Relaxed surfaces of Fe3GaSi2 (P6/mmm)

Miller indices refer to the conventional cell with roughly a = 4.9 Å, c = 3.8 Å. A slab's termination, or an adsorbate's site, needn't be the most stable one. Unless it was free, the lattice is the bulk crystal's, which may come from another functional.

A (10-10) slab (18 Fe, 6 Ga and 12 Si atoms), relaxed in r2SCAN with the first 12 atoms held:
36
Lattice="4.9138 0 0 0 7.7481 0 0 0 25.488" pbc="T T F"
Si 0 1.937 11.326
Si 0 5.811 11.326
Fe 1.228 0 12.035
Fe 3.685 0 12.035
Fe 1.228 3.874 12.035
Fe 3.685 3.874 12.035
Si 2.457 1.937 12.744
Si 2.457 5.811 12.744
Ga 0 0 14.163
Fe 2.457 0 14.163
Ga 0 3.874 14.163
Fe 2.457 3.874 14.163
Si 2.457 1.937 7.379
Si 2.457 5.811 7.379
Fe 1.249 0 7.796
Fe 3.665 0 7.796
Fe 1.249 3.874 7.796
Fe 3.665 3.874 7.796
Si 0 1.937 8.261
Si 0 5.811 8.261
Fe 0 0 9.877
Ga 2.457 0 9.927
Fe 0 3.874 9.877
Ga 2.457 3.874 9.927
Si 2.457 1.937 15.596
Si 2.457 5.811 15.596
Fe 1.235 0 16.304
Fe 3.679 0 16.304
Fe 1.235 3.874 16.304
Fe 3.679 3.874 16.304
Si 0 1.937 16.996
Si 0 5.811 16.996
Fe 0 0 18.34
Fe 0 3.874 18.34
Ga 2.457 0 18.507
Ga 2.457 3.874 18.507

A (10-10) slab (18 Fe, 6 Ga and 12 Si atoms), relaxed in r2SCAN:
36
Lattice="4.9138 0 0 0 7.7481 0 0 0 26.9065" pbc="T T F"
Ga 0 3.874 6.994
Fe 2.457 3.874 7.181
Si 2.457 1.937 8.634
Si 2.457 5.811 8.634
Fe 1.246 0 9.222
Fe 3.668 0 9.222
Fe 1.226 3.874 9.188
Fe 3.687 3.874 9.188
Si 0 1.943 9.817
Si 0 5.806 9.817
Fe 0 0 11.311
Fe 0 3.874 11.325
Ga 2.457 3.874 11.303
Ga 2.457 0 11.362
Si 0 1.937 12.75
Si 0 5.811 12.75
Fe 1.235 3.874 13.437
Fe 3.679 3.874 13.437
Fe 1.222 0 13.469
Fe 3.692 0 13.469
Si 2.457 1.937 14.156
Si 2.457 5.811 14.156
Ga 0 3.874 15.544
Ga 0 0 15.603
Fe 2.457 0 15.581
Fe 2.457 3.874 15.595
Si 2.457 1.932 17.09
Si 2.457 5.817 17.09
Fe 1.231 0 17.718
Fe 3.683 0 17.718
Fe 1.211 3.874 17.684
Fe 3.703 3.874 17.684
Si 0 1.937 18.272
Si 0 5.811 18.272
Fe 0 0 19.725
Ga 2.457 0 19.913

A (0001) slab (12 Fe, 4 Ga and 8 Si atoms, net moment 1.2 μB), relaxed in r2SCAN with the first 12 atoms held:
24
Lattice="4.9138 0 0 -2.4569 4.2555 0 0 0 27.6993" pbc="T T F"
Si 2.457 1.419 10.944
Si 0 2.837 10.944
Ga 0 0 12.881
Fe 2.457 0 12.881
Fe -1.228 2.128 12.881
Fe 1.228 2.128 12.881
Si 2.457 1.419 14.818
Si 0 2.837 14.818
Ga 0 0 16.755
Fe 2.457 0 16.755
Fe -1.228 2.128 16.755
Fe 1.228 2.128 16.755
Si 2.457 1.419 7.057
Si 0 2.837 7.057
Ga 0 0 8.932
Fe 2.457 0 9.018
Fe -1.228 2.128 9.018
Fe 1.228 2.128 9.018
Si 2.457 1.419 18.686
Si 0 2.837 18.686
Fe 2.457 0 20.593
Fe -1.228 2.128 20.593
Fe 1.228 2.128 20.593
Ga 0 0 20.997

A (20-21) slab (18 Fe, 6 Ga and 12 Si atoms), relaxed in r2SCAN:
36
Lattice="4.9138 0 0 2.4569 8.8399 0 0 0 24.0865" pbc="T T F"
Ga 4.914 3.413 7.199
Si 2.457 5.647 7.167
Fe 2.457 3.378 7.393
Fe 3.664 7.746 7.365
Fe 6.164 7.746 7.365
Si 2.457 0.976 7.678
Si 4.914 0.36 8.9
Fe 1.223 2.385 9.204
Fe 3.691 2.385 9.204
Ga 4.914 6.711 9.237
Fe 2.457 6.826 9.25
Si 2.457 4.427 9.552
Si 4.914 3.736 10.779
Ga 2.457 1.354 11.074
Fe 4.914 1.361 11.095
Fe 3.683 5.756 11.136
Fe 6.144 5.756 11.136
Si 2.457 7.8 11.436
Si 4.914 7.13 12.651
Fe 1.23 0.334 12.951
Fe 3.683 0.334 12.951
Ga 2.457 4.735 13.013
Fe 4.914 4.728 12.992
Si 4.914 2.354 13.307
Si 2.457 1.662 14.535
Fe 4.914 8.103 14.837
Fe 1.223 3.704 14.883
Fe 3.691 3.704 14.883
Ga 2.457 8.218 14.85
Si 4.914 5.729 15.187
Si 2.457 5.114 16.409
Fe 2.457 2.712 16.694
Fe 3.707 7.183 16.722
Fe 6.121 7.183 16.722
Si 2.457 0.443 16.919
Ga 4.914 2.677 16.888

A (11-21) slab (30 Fe, 10 Ga and 20 Si atoms), relaxed in r2SCAN with the first 24 atoms held:
60
Lattice="8.511 0 0 0 9.1749 0 0 0 23.4768" pbc="T T F"
Ga 0 3.272 10.182
Fe 4.256 3.272 10.182
Fe 0 7.859 10.182
Ga 4.256 7.859 10.182
Si 1.419 0.32 11.22
Si 7.093 0.32 11.22
Fe 2.128 2.614 11.22
Fe 6.383 2.614 11.22
Si 2.837 4.907 11.22
Si 5.674 4.907 11.22
Fe 2.128 7.201 11.22
Fe 6.383 7.201 11.22
Fe 0 1.956 12.257
Ga 4.256 1.956 12.257
Ga 0 6.543 12.257
Fe 4.256 6.543 12.257
Fe 2.128 1.298 13.295
Fe 6.383 1.298 13.295
Si 1.419 3.592 13.295
Si 7.093 3.592 13.295
Fe 2.128 5.885 13.295
Fe 6.383 5.885 13.295
Si 2.837 8.179 13.295
Si 5.674 8.179 13.295
Fe 2.176 0.631 7.062
Fe 6.335 0.631 7.062
Si 1.417 2.863 7.124
Si 7.094 2.863 7.124
Fe 2.079 5.219 7.062
Fe 6.432 5.219 7.062
Si 2.839 7.451 7.124
Si 5.672 7.451 7.124
Ga 4.256 4.553 7.967
Ga 0 9.141 7.967
Fe 0 4.512 8.064
Fe 4.256 9.1 8.064
Si 2.893 1.644 9.098
Si 5.618 1.644 9.098
Fe 2.159 3.95 9.137
Fe 6.352 3.95 9.137
Si 1.363 6.231 9.098
Si 7.148 6.231 9.098
Fe 2.097 8.537 9.137
Fe 6.414 8.537 9.137
Fe 4.256 0.674 14.457
Fe 0 5.261 14.457
Ga 0 0.994 14.698
Fe 4.256 3.136 14.688
Ga 4.256 5.582 14.698
Fe 0 7.724 14.688
Fe 2.152 4.451 15.34
Fe 6.359 4.451 15.34
Fe 2.104 9.038 15.34
Fe 6.407 9.038 15.34
Si 2.284 2.128 15.629
Si 6.227 2.128 15.629
Si 1.972 6.716 15.629
Si 6.539 6.716 15.629
Ga 0 3.386 16.042
Ga 4.256 7.973 16.042

A (30-31) slab (48 Fe, 16 Ga and 32 Si atoms), relaxed in r2SCAN:
96
Lattice="4.9138 0 0 0 24.7536 0 0 0 24.7962" pbc="T T F"
Ga 0 3.661 6.993
Fe 2.457 3.557 7.144
Fe 1.241 11.512 7.726
Fe 3.673 11.512 7.726
Fe 1.207 23.95 7.724
Fe 3.707 23.95 7.724
Si 2.457 1.265 7.808
Si 0 21.856 7.834
Si 2.457 9.447 7.859
Si 0 13.517 8.021
Ga 0 7.238 8.24
Ga 2.457 19.667 8.221
Fe 2.457 7.246 8.429
Fe 0 19.658 8.421
Si 2.457 13.244 8.933
Si 0 0.868 9.047
Fe 1.209 15.269 9.05
Fe 3.705 15.269 9.05
Fe 1.225 2.906 9.058
Fe 3.689 2.906 9.058
Si 2.457 4.96 9.063
Si 0 17.336 9.056
Ga 0 10.813 9.741
Fe 2.457 10.948 9.739
Ga 2.457 23.208 9.729
Fe 0 23.328 9.725
Si 2.457 16.914 10.24
Si 0 4.469 10.416
Fe 1.222 6.547 10.396
Fe 3.692 6.547 10.396
Si 2.457 8.621 10.41
Fe 1.229 18.953 10.368
Fe 3.685 18.953 10.368
Si 0 21.014 10.391
Ga 2.457 2.177 11.05
Fe 2.457 14.571 11.023
Fe 0 2.174 11.081
Ga 0 14.553 11.065
Si 0 8.131 11.718
Si 2.457 20.5 11.726
Fe 1.226 22.561 11.746
Fe 3.688 22.561 11.746
Si 0 24.62 11.742
Fe 1.229 10.177 11.757
Fe 3.685 10.177 11.757
Si 2.457 12.236 11.76
Fe 0 5.832 12.429
Ga 2.457 5.822 12.424
Ga 0 18.18 12.373
Fe 2.457 18.169 12.367
Fe 1.231 1.442 13.05
Fe 3.682 1.442 13.05
Si 0 11.766 13.037
Fe 1.228 13.824 13.039
Fe 3.685 13.824 13.039
Si 0 3.502 13.07
Si 2.457 15.871 13.079
Si 2.457 24.136 13.054
Ga 2.457 9.449 13.731
Ga 0 21.825 13.746
Fe 2.457 21.828 13.715
Fe 0 9.431 13.774
Si 2.457 2.988 14.405
Fe 1.228 5.049 14.429
Fe 3.686 5.049 14.429
Si 0 15.382 14.386
Fe 1.235 17.454 14.4
Fe 3.679 17.454 14.4
Si 2.457 19.533 14.379
Si 0 7.088 14.557
Fe 2.457 0.674 15.071
Ga 0 0.795 15.067
Fe 0 13.054 15.057
Ga 2.457 13.189 15.055
Si 2.457 6.666 15.74
Fe 1.248 8.733 15.747
Fe 3.665 8.733 15.747
Si 0 19.043 15.731
Fe 1.232 21.096 15.737
Fe 3.682 21.096 15.737
Si 2.457 23.134 15.748
Si 0 10.759 15.863
Fe 2.457 4.344 16.375
Fe 0 16.757 16.368
Ga 0 4.334 16.575
Ga 2.457 16.765 16.557
Si 2.457 10.485 16.775
Si 0 14.555 16.937
Si 2.457 2.145 16.962
Si 0 22.737 16.988
Fe 1.25 0.052 17.071
Fe 3.664 0.052 17.071
Fe 1.216 12.491 17.07
Fe 3.698 12.491 17.07
Fe 0 20.444 17.651
Ga 2.457 20.338 17.801

A (11-20) slab (30 Fe, 10 Ga and 20 Si atoms), relaxed in r2SCAN with the first 24 atoms held:
60
Lattice="7.7481 0 0 0 8.511 0 0 0 25.1961" pbc="T T F"
Fe 0 0 10.755
Fe 3.874 0 10.755
Si 1.937 1.419 10.755
Si 5.811 1.419 10.755
Ga 0 4.256 10.755
Ga 3.874 4.256 10.755
Si 1.937 7.093 10.755
Si 5.811 7.093 10.755
Fe 0 2.128 11.984
Fe 3.874 2.128 11.984
Fe 0 6.383 11.984
Fe 3.874 6.383 11.984
Ga 0 0 13.212
Ga 3.874 0 13.212
Si 1.937 2.837 13.212
Si 5.811 2.837 13.212
Fe 0 4.256 13.212
Fe 3.874 4.256 13.212
Si 1.937 5.674 13.212
Si 5.811 5.674 13.212
Fe 0 2.128 14.441
Fe 3.874 2.128 14.441
Fe 0 6.383 14.441
Fe 3.874 6.383 14.441
Fe 0 2.159 7.109
Fe 3.874 2.159 7.109
Fe 0 6.352 7.109
Fe 3.874 6.352 7.109
Ga 0 0 8.246
Ga 3.874 0 8.246
Si 1.937 2.897 8.262
Si 5.811 2.897 8.262
Fe 0 4.256 8.281
Fe 3.874 4.256 8.281
Si 1.937 5.614 8.262
Si 5.811 5.614 8.262
Fe 0 2.109 9.5
Fe 3.874 2.109 9.5
Fe 0 6.402 9.5
Fe 3.874 6.402 9.5
Fe 0 0 15.632
Fe 3.874 0 15.632
Si 1.937 1.379 15.698
Si 5.811 1.379 15.698
Ga 0 4.256 15.655
Ga 3.874 4.256 15.655
Si 1.937 7.132 15.698
Si 5.811 7.132 15.698
Fe 0 2.127 16.962
Fe 3.874 2.127 16.962
Fe 0 6.384 16.962
Fe 3.874 6.384 16.962
Si 1.937 2.946 17.879
Si 5.811 2.946 17.879
Si 1.937 5.565 17.879
Si 5.811 5.565 17.879
Ga 0 0 18.08
Ga 3.874 0 18.08
Fe 0 4.256 18.071
Fe 3.874 4.256 18.071

A (21-30) slab (42 Fe, 14 Ga and 28 Si atoms), relaxed in r2SCAN with the first 30 atoms held:
84
Lattice="7.7481 0 0 0 13.0008 0 0 0 25.6671" pbc="T T F"
Fe 0 2.786 11.091
Fe 3.874 2.786 11.091
Ga 0 9.286 11.091
Ga 3.874 9.286 11.091
Si 1.937 6.5 11.627
Si 5.811 6.5 11.627
Fe 0 5.107 11.895
Fe 3.874 5.107 11.895
Fe 0 11.608 11.895
Fe 3.874 11.608 11.895
Si 1.937 3.715 12.163
Si 5.811 3.715 12.163
Ga 0 0.929 12.7
Ga 3.874 0.929 12.7
Fe 0 7.429 12.7
Fe 3.874 7.429 12.7
Si 1.937 11.144 13.236
Si 5.811 11.144 13.236
Fe 0 3.25 13.504
Fe 3.874 3.25 13.504
Fe 0 9.751 13.504
Fe 3.874 9.751 13.504
Si 1.937 8.358 13.772
Si 5.811 8.358 13.772
Ga 0 5.572 14.308
Ga 3.874 5.572 14.308
Fe 0 12.072 14.308
Fe 3.874 12.072 14.308
Si 1.937 2.786 14.844
Si 5.811 2.786 14.844
Fe 0 10.717 7.153
Fe 3.874 10.717 7.153
Ga 0 0.058 7.782
Ga 3.874 0.058 7.782
Fe 0 6.531 7.921
Fe 3.874 6.531 7.921
Si 1.937 10.175 8.371
Si 5.811 10.175 8.371
Fe 0 2.274 8.745
Fe 3.874 2.274 8.745
Fe 0 8.825 8.658
Fe 3.874 8.825 8.658
Si 1.937 7.486 8.898
Si 5.811 7.486 8.898
Ga 0 4.611 9.436
Ga 3.874 4.611 9.436
Fe 0 11.151 9.458
Fe 3.874 11.151 9.458
Si 1.937 1.817 10.04
Si 5.811 1.817 10.04
Fe 0 0.455 10.276
Fe 3.874 0.455 10.276
Fe 0 6.938 10.258
Fe 3.874 6.938 10.258
Si 1.937 12.073 10.541
Si 5.811 12.073 10.541
Fe 0 1.394 15.073
Fe 3.874 1.394 15.073
Fe 0 7.881 15.151
Fe 3.874 7.881 15.151
Si 1.937 0.048 15.402
Si 5.811 0.048 15.402
Ga 0 10.241 15.896
Ga 3.874 10.241 15.896
Fe 0 3.736 15.953
Fe 3.874 3.736 15.953
Si 1.937 4.712 16.697
Si 5.811 4.712 16.697
Fe 0 6.034 16.707
Fe 3.874 6.034 16.707
Si 1.937 7.363 16.674
Si 5.811 7.363 16.674
Fe 0 12.584 16.789
Fe 3.874 12.584 16.789
Ga 0 1.891 17.47
Ga 3.874 1.891 17.47
Fe 0 8.404 17.55
Fe 3.874 8.404 17.55
Si 1.937 11.935 17.828
Si 5.811 11.935 17.828
Si 1.937 9.406 18.346
Si 5.811 9.406 18.346
Fe 0 10.677 18.27
Fe 3.874 10.677 18.27
